Relaxed structures from a DFT study of Ga2O3 (C2/m); β-gallia-type structure, axes b < c < a, β = 104°, in tension along [100]

They can include metastable forms, forms that only their symmetry keeps from distorting, and reference structures, such as a clean host or a free molecule. Many lattices were held, and may come from another functional.

The crystal (Ga2O3), relaxed in r2SCAN with its tensile strain held at 1% and its other strains free:
{"group": "C2/m", "cell": {"a": 12.396, "b": 3.036, "c": 5.799, "beta": 103.79}, "sites": [["Ga", "4i", 0.0897, 0, 0.7932], ["Ga", "4i", 0.1586, 0.5, 0.3144], ["O", "4i", 0.0031, 0.5, 0.7427], ["O", "4i", 0.1636, 0, 0.1081], ["O", "4i", 0.1737, 0, 0.564]]}

The crystal (Ga2O3), relaxed in r2SCAN with its tensile strain held at 2.5% and its other strains free:
{"group": "C2/m", "cell": {"a": 12.58, "b": 3.023, "c": 5.769, "beta": 103.76}, "sites": [["Ga", "4i", 0.0882, 0, 0.7908], ["Ga", "4i", 0.1587, 0.5, 0.3145], ["O", "4i", 0.0019, 0.5, 0.741], ["O", "4i", 0.1623, 0, 0.1065], ["O", "4i", 0.1742, 0, 0.5653]]}

The crystal (Ga2O3), relaxed in r2SCAN with its tensile strain held at 5% and its other strains free:
{"group": "C2/m", "cell": {"a": 12.887, "b": 3.002, "c": 5.729, "beta": 103.72}, "sites": [["Ga", "4i", 0.0865, 0, 0.7882], ["Ga", "4i", 0.158, 0.5, 0.3157], ["O", "4i", 0.001, 0.5, 0.7395], ["O", "4i", 0.1606, 0, 0.1053], ["O", "4i", 0.1745, 0, 0.5671]]}

The crystal (Ga2O3), relaxed in r2SCAN with its tensile strain held at 7.5% and its other strains free:
{"group": "C2/m", "cell": {"a": 13.194, "b": 2.983, "c": 5.696, "beta": 103.83}, "sites": [["Ga", "4i", 0.0855, 0, 0.7855], ["Ga", "4i", 0.1567, 0.5, 0.3164], ["O", "4i", 0.0007, 0.5, 0.7387], ["O", "4i", 0.159, 0, 0.1042], ["O", "4i", 0.1742, 0, 0.5677]]}

The crystal (Ga2O3), relaxed in r2SCAN with its tensile strain held at 12.5% and its other strains free:
{"group": "C2/m", "cell": {"a": 13.807, "b": 2.954, "c": 5.675, "beta": 103.82}, "sites": [["Ga", "4i", 0.0859, 0, 0.7876], ["Ga", "4i", 0.1455, 0.5, 0.3201], ["O", "4i", 0.0034, 0.5, 0.7425], ["O", "4i", 0.1553, 0, 0.1085], ["O", "4i", 0.1671, 0, 0.5639]]}

The crystal (Ga2O3), relaxed in r2SCAN with its tensile strain held at 8.75% and its other strains free:
{"group": "C2/m", "cell": {"a": 13.347, "b": 2.975, "c": 5.683, "beta": 103.86}, "sites": [["Ga", "4i", 0.0853, 0, 0.7849], ["Ga", "4i", 0.155, 0.5, 0.3172], ["O", "4i", 0.001, 0.5, 0.739], ["O", "4i", 0.1582, 0, 0.1045], ["O", "4i", 0.1734, 0, 0.5674]]}

The crystal (Ga2O3), relaxed in r2SCAN with its tensile strain held at 11.25% and its other strains free:
{"group": "C2/m", "cell": {"a": 13.654, "b": 2.959, "c": 5.673, "beta": 103.92}, "sites": [["Ga", "4i", 0.0857, 0, 0.7857], ["Ga", "4i", 0.1494, 0.5, 0.3189], ["O", "4i", 0.0024, 0.5, 0.7408], ["O", "4i", 0.1565, 0, 0.1066], ["O", "4i", 0.1701, 0, 0.5655]]}

The crystal (Ga2O3), relaxed in r2SCAN with its tensile strain held at 10% and its other strains free:
{"group": "C2/m", "cell": {"a": 13.501, "b": 2.966, "c": 5.675, "beta": 103.91}, "sites": [["Ga", "4i", 0.0854, 0, 0.7848], ["Ga", "4i", 0.1527, 0.5, 0.3179], ["O", "4i", 0.0016, 0.5, 0.7396], ["O", "4i", 0.1574, 0, 0.1052], ["O", "4i", 0.1722, 0, 0.5667]]}

The crystal (Ga2O3), relaxed in PBEsol with its tensile strain held at 1% and its other strains free:
{"group": "C2/m", "cell": {"a": 12.414, "b": 3.043, "c": 5.796, "beta": 103.7}, "sites": [["Ga", "4i", 0.0894, 0, 0.7934], ["Ga", "4i", 0.1588, 0.5, 0.3142], ["O", "4i", 0.0029, 0.5, 0.7427], ["O", "4i", 0.1645, 0, 0.1082], ["O", "4i", 0.1737, 0, 0.5635]]}

The crystal (Ga2O3), relaxed in PBEsol with its tensile strain held at 2.5% and its other strains free:
{"group": "C2/m", "cell": {"a": 12.598, "b": 3.03, "c": 5.77, "beta": 103.7}, "sites": [["Ga", "4i", 0.0882, 0, 0.291], ["Ga", "4i", 0.1586, 0.5, 0.8143], ["O", "4i", 0.002, 0.5, 0.2412], ["O", "4i", 0.1632, 0, 0.6067], ["O", "4i", 0.1742, 0, 0.0648]]}

The crystal (Ga2O3), relaxed in PBEsol with its tensile strain held at 5% and its other strains free:
{"group": "C2/m", "cell": {"a": 12.906, "b": 3.009, "c": 5.727, "beta": 103.71}, "sites": [["Ga", "4i", 0.0864, 0, 0.7877], ["Ga", "4i", 0.1581, 0.5, 0.315], ["O", "4i", 0.0009, 0.5, 0.7394], ["O", "4i", 0.1613, 0, 0.105], ["O", "4i", 0.1747, 0, 0.5665]]}

The crystal (Ga2O3), relaxed in PBEsol with its tensile strain held at 7.5% and its other strains free:
{"group": "C2/m", "cell": {"a": 13.213, "b": 2.99, "c": 5.693, "beta": 103.76}, "sites": [["Ga", "4i", 0.0853, 0, 0.7854], ["Ga", "4i", 0.1566, 0.5, 0.3162], ["O", "4i", 0.0007, 0.5, 0.7388], ["O", "4i", 0.1596, 0, 0.1042], ["O", "4i", 0.1744, 0, 0.5675]]}

The crystal (Ga2O3), relaxed in PBEsol with its tensile strain held at 10% and its other strains free:
{"group": "C2/m", "cell": {"a": 13.52, "b": 2.973, "c": 5.67, "beta": 103.88}, "sites": [["Ga", "4i", 0.0849, 0, 0.7843], ["Ga", "4i", 0.1533, 0.5, 0.318], ["O", "4i", 0.0011, 0.5, 0.739], ["O", "4i", 0.1579, 0, 0.1049], ["O", "4i", 0.1729, 0, 0.5675]]}

The crystal (Ga2O3), relaxed in PBEsol with its tensile strain held at 12.5% and its other strains free:
{"group": "C2/m", "cell": {"a": 13.827, "b": 2.96, "c": 5.667, "beta": 103.83}, "sites": [["Ga", "4i", 0.0854, 0, 0.2865], ["Ga", "4i", 0.1464, 0.5, 0.8199], ["O", "4i", 0.0029, 0.5, 0.2417], ["O", "4i", 0.1559, 0, 0.6079], ["O", "4i", 0.1682, 0, 0.0649]]}

The crystal (Ga2O3), relaxed in PBEsol with its tensile strain held at 8.75% and its other strains free:
{"group": "C2/m", "cell": {"a": 13.367, "b": 2.981, "c": 5.68, "beta": 103.8}, "sites": [["Ga", "4i", 0.085, 0, 0.7847], ["Ga", "4i", 0.1552, 0.5, 0.3171], ["O", "4i", 0.0008, 0.5, 0.7388], ["O", "4i", 0.1588, 0, 0.1044], ["O", "4i", 0.1738, 0, 0.5676]]}

The crystal (Ga2O3), relaxed in PBEsol with its tensile strain held at 11.25% and its other strains free:
{"group": "C2/m", "cell": {"a": 13.674, "b": 2.966, "c": 5.664, "beta": 103.88}, "sites": [["Ga", "4i", 0.085, 0, 0.7848], ["Ga", "4i", 0.1505, 0.5, 0.3189], ["O", "4i", 0.0018, 0.5, 0.74], ["O", "4i", 0.157, 0, 0.106], ["O", "4i", 0.1711, 0, 0.5666]]}

The crystal (Ga2O3), relaxed in PBEsol with its tensile strain held at 10.45% and its other strains free:
{"group": "C2/m", "cell": {"a": 13.576, "b": 2.97, "c": 5.666, "beta": 103.86}, "sites": [["Ga", "4i", 0.0848, 0, 0.2843], ["Ga", "4i", 0.1525, 0.5, 0.8182], ["O", "4i", 0.0013, 0.5, 0.2394], ["O", "4i", 0.1577, 0, 0.605], ["O", "4i", 0.1723, 0, 0.0671]]}

The crystal (Ga2O3), relaxed in RPBE with its tensile strain held at 1% and its other strains free:
{"group": "C2/m", "cell": {"a": 12.732, "b": 3.101, "c": 5.913, "beta": 103.66}, "sites": [["Ga", "4i", 0.0888, 0, 0.7934], ["Ga", "4i", 0.1581, 0.5, 0.3145], ["O", "4i", 0.0037, 0.5, 0.7422], ["O", "4i", 0.1618, 0, 0.1085], ["O", "4i", 0.1742, 0, 0.566]]}

The crystal (Ga2O3), relaxed in RPBE with its tensile strain held at 2.5% and its other strains free:
{"group": "C2/m", "cell": {"a": 12.921, "b": 3.088, "c": 5.888, "beta": 103.63}, "sites": [["Ga", "4i", 0.0878, 0, 0.7916], ["Ga", "4i", 0.1578, 0.5, 0.315], ["O", "4i", 0.0032, 0.5, 0.7413], ["O", "4i", 0.1608, 0, 0.1076], ["O", "4i", 0.1744, 0, 0.5666]]}

The crystal (Ga2O3), relaxed in RPBE with its tensile strain held at 5% and its other strains free:
{"group": "C2/m", "cell": {"a": 13.236, "b": 3.065, "c": 5.852, "beta": 103.62}, "sites": [["Ga", "4i", 0.0869, 0, 0.7896], ["Ga", "4i", 0.1563, 0.5, 0.3165], ["O", "4i", 0.0031, 0.5, 0.7408], ["O", "4i", 0.1594, 0, 0.1071], ["O", "4i", 0.1741, 0, 0.567]]}

The crystal (Ga2O3), relaxed in RPBE with its tensile strain held at 10% and its other strains free:
{"group": "C2/m", "cell": {"a": 13.867, "b": 3.031, "c": 5.815, "beta": 103.32}, "sites": [["Ga", "4i", 0.0872, 0, 0.2904], ["Ga", "4i", 0.145, 0.5, 0.8194], ["O", "4i", 0.0055, 0.5, 0.2446], ["O", "4i", 0.156, 0, 0.6097], ["O", "4i", 0.167, 0, 0.0614]]}

The crystal (Ga2O3), relaxed in RPBE with its tensile strain held at 6.25% and its other strains free:
{"group": "C2/m", "cell": {"a": 13.394, "b": 3.056, "c": 5.836, "beta": 103.61}, "sites": [["Ga", "4i", 0.0865, 0, 0.7889], ["Ga", "4i", 0.1551, 0.5, 0.3174], ["O", "4i", 0.0031, 0.5, 0.7407], ["O", "4i", 0.1586, 0, 0.1071], ["O", "4i", 0.1735, 0, 0.5669]]}

The crystal (Ga2O3), relaxed in RPBE with its tensile strain held at 8.75% and its other strains free:
{"group": "C2/m", "cell": {"a": 13.709, "b": 3.037, "c": 5.815, "beta": 103.49}, "sites": [["Ga", "4i", 0.0866, 0, 0.7891], ["Ga", "4i", 0.1498, 0.5, 0.3191], ["O", "4i", 0.0043, 0.5, 0.7424], ["O", "4i", 0.157, 0, 0.1084], ["O", "4i", 0.1704, 0, 0.5645]]}

The crystal (Ga2O3), relaxed in RPBE with its tensile strain held at 7.5% and its other strains free:
{"group": "C2/m", "cell": {"a": 13.551, "b": 3.046, "c": 5.823, "beta": 103.58}, "sites": [["Ga", "4i", 0.0864, 0, 0.7886], ["Ga", "4i", 0.153, 0.5, 0.3182], ["O", "4i", 0.0035, 0.5, 0.7414], ["O", "4i", 0.1579, 0, 0.1075], ["O", "4i", 0.1724, 0, 0.5661]]}
